Relaxed surfaces of MnAg3Sn4 (P-3m1)

Miller indices refer to the conventional cell with roughly a = 4.4 Å, c = 11.2 Å. A slab's termination, or an adsorbate's site, needn't be the most stable one. Unless it was free, the lattice is the bulk crystal's, which may come from another functional.

A (10-11) slab with H added as an adsorbate (12 Ag, 1 H, 4 Mn and 16 Sn atoms, net moment 6.2 μB), relaxed in RPBE with the first 19 atoms held:
33
Lattice="8.7983 0 0 2.1996 12.0631 0 0 0 21.6296" pbc="T T F"
Sn 6.665 4.119 6.405
Sn 2.149 4.336 6.414
Ag 8.87 2.325 6.851
Ag 4.338 2.542 6.862
Sn 2.39 0.652 7.503
Sn 6.414 0.749 7.519
Sn 2.198 9.977 7.568
Ag 4.441 5.45 7.726
Ag 8.761 5.46 7.787
Sn 6.6 10.105 8.12
Ag 4.399 8.218 8.686
Ag 8.798 8.218 8.686
Mn 8.801 0.33 8.869
Sn 2.2 6.395 9.417
Sn 6.599 6.395 9.417
Mn 4.399 10.86 9.565
Mn 8.798 10.86 9.565
Sn 4.399 3.262 9.713
Sn 8.798 3.262 9.713
Ag 2.263 1.459 10.421
Ag 6.533 1.473 10.445
Mn 2.191 9.563 10.415
Sn 6.597 11.61 10.997
Ag 2.238 4.192 11.347
Ag 6.544 4.198 11.422
Sn 4.646 8.797 11.543
Sn 8.501 8.895 11.534
Sn 8.798 0.061 11.631
H 2.205 10.113 12.011
Ag 2.097 7.305 12.209
Ag 6.65 6.98 12.314
Sn 8.862 5.244 12.768
Sn 4.282 5.508 12.795

A (10-11) slab (12 Ag, 4 Mn and 16 Sn atoms, net moment 12.9 μB), relaxed in RPBE with the first 19 atoms held:
32
Lattice="8.7983 0 0 2.1996 12.0631 0 0 0 21.6296" pbc="T T F"
Sn 6.665 4.119 6.405
Sn 2.149 4.336 6.414
Ag 8.87 2.325 6.851
Ag 4.338 2.542 6.862
Sn 2.39 0.652 7.503
Sn 6.414 0.749 7.519
Sn 2.198 9.977 7.568
Ag 4.441 5.45 7.726
Ag 8.761 5.46 7.787
Sn 6.6 10.105 8.12
Ag 4.399 8.218 8.686
Ag 8.798 8.218 8.686
Mn 8.801 0.33 8.869
Sn 2.2 6.395 9.417
Sn 6.599 6.395 9.417
Mn 4.399 10.86 9.565
Mn 8.798 10.86 9.565
Sn 4.399 3.262 9.713
Sn 8.798 3.262 9.713
Mn 2.196 9.343 10.253
Ag 2.213 1.452 10.443
Ag 6.584 1.469 10.465
Sn 6.598 11.637 10.996
Ag 2.241 4.195 11.342
Ag 6.551 4.223 11.41
Sn 4.581 8.919 11.614
Sn 8.597 9.027 11.625
Sn 2.2 11.758 11.561
Ag 6.662 7.107 12.26
Ag 2.116 7.344 12.266
Sn 8.858 5.303 12.7
Sn 4.319 5.534 12.725

A (10-11) slab with CO added as an adsorbate (12 Ag, 1 C, 4 Mn, 1 O and 16 Sn atoms, net moment 11.6 μB), relaxed in RPBE with the first 19 atoms held:
34
Lattice="8.7983 0 0 2.1996 12.0631 0 0 0 21.6296" pbc="T T F"
Sn 6.665 4.119 6.405
Sn 2.149 4.336 6.414
Ag 8.87 2.325 6.851
Ag 4.338 2.542 6.862
Sn 2.39 0.652 7.503
Sn 6.414 0.749 7.519
Sn 2.198 9.977 7.568
Ag 4.441 5.45 7.726
Ag 8.761 5.46 7.787
Sn 6.6 10.105 8.12
Ag 4.399 8.218 8.686
Ag 8.798 8.218 8.686
Mn 8.801 0.33 8.869
Sn 2.2 6.395 9.417
Sn 6.599 6.395 9.417
Mn 4.399 10.86 9.565
Mn 8.798 10.86 9.565
Sn 4.399 3.262 9.713
Sn 8.798 3.262 9.713
Ag 2.225 1.464 10.434
Ag 6.573 1.472 10.448
Mn 2.242 9.363 10.738
Sn 6.601 11.696 10.982
Ag 2.279 4.134 11.412
Ag 6.481 4.161 11.408
Sn 4.944 8.856 11.418
Sn 8.385 9.008 11.47
Sn 2.197 11.933 11.551
Sn 4.351 5.913 12.234
Ag 1.319 6.705 12.188
Ag 7.243 6.665 12.496
C 2.355 9.277 12.582
Sn 8.778 4.162 12.994
O 2.427 9.269 13.766

A (10-11) slab with CO added as an adsorbate (12 Ag, 1 C, 4 Mn, 1 O and 16 Sn atoms, net moment 5.5 μB), relaxed in RPBE with the first 19 atoms held:
34
Lattice="8.7983 0 0 2.1996 12.0631 0 0 0 21.6296" pbc="T T F"
Sn 6.665 4.119 6.405
Sn 2.149 4.336 6.414
Ag 8.87 2.325 6.851
Ag 4.338 2.542 6.862
Sn 2.39 0.652 7.503
Sn 6.414 0.749 7.519
Sn 2.198 9.977 7.568
Ag 4.441 5.45 7.726
Ag 8.761 5.46 7.787
Sn 6.6 10.105 8.12
Ag 4.399 8.218 8.686
Ag 8.798 8.218 8.686
Mn 8.801 0.33 8.869
Sn 2.2 6.395 9.417
Sn 6.599 6.395 9.417
Mn 4.399 10.86 9.565
Mn 8.798 10.86 9.565
Sn 4.399 3.262 9.713
Sn 8.798 3.262 9.713
Mn 2.3 9.272 10.349
Ag 2.085 1.507 10.52
Ag 6.712 1.498 10.555
Sn 6.588 12.019 10.643
C 4.731 9.976 11.097
Ag 2.202 4.198 11.541
Ag 6.625 4.205 11.523
Sn 8.561 8.741 11.59
Sn 2.181 11.717 11.632
O 5.052 9.484 12.139
Ag 6.239 6.978 12.274
Sn 2.561 7.193 12.333
Ag 8.831 5.844 12.495
Sn 8.838 2.547 12.759
Sn 4.408 4.948 13.172

A (10-11) slab (12 Ag, 4 Mn and 16 Sn atoms, net moment 12.8 μB), relaxed in RPBE with the first 19 atoms held:
32
Lattice="8.7983 0 0 2.1996 12.0631 0 0 0 21.6296" pbc="T T F"
Sn 6.665 4.119 6.405
Sn 2.149 4.336 6.414
Ag 8.87 2.325 6.851
Ag 4.338 2.542 6.862
Sn 2.39 0.652 7.503
Sn 6.414 0.749 7.519
Sn 2.198 9.977 7.568
Ag 4.441 5.45 7.726
Ag 8.761 5.46 7.787
Sn 6.6 10.105 8.12
Ag 4.399 8.218 8.686
Ag 8.798 8.218 8.686
Mn 8.801 0.33 8.869
Sn 2.2 6.395 9.417
Sn 6.599 6.395 9.417
Mn 4.399 10.86 9.565
Mn 8.798 10.86 9.565
Sn 4.399 3.262 9.713
Sn 8.798 3.262 9.713
Mn 2.237 9.209 10.331
Ag 2.196 1.473 10.438
Ag 6.624 1.485 10.483
Sn 6.607 11.727 10.963
Ag 2.295 4.202 11.39
Ag 6.345 4.242 11.463
Sn 4.913 8.955 11.521
Sn 2.236 11.712 11.552
Sn 8.569 9.267 11.742
Ag 1.386 6.94 12.238
Ag 7.146 6.893 12.295
Sn 4.215 6.091 12.414
Sn 8.731 4.448 12.853
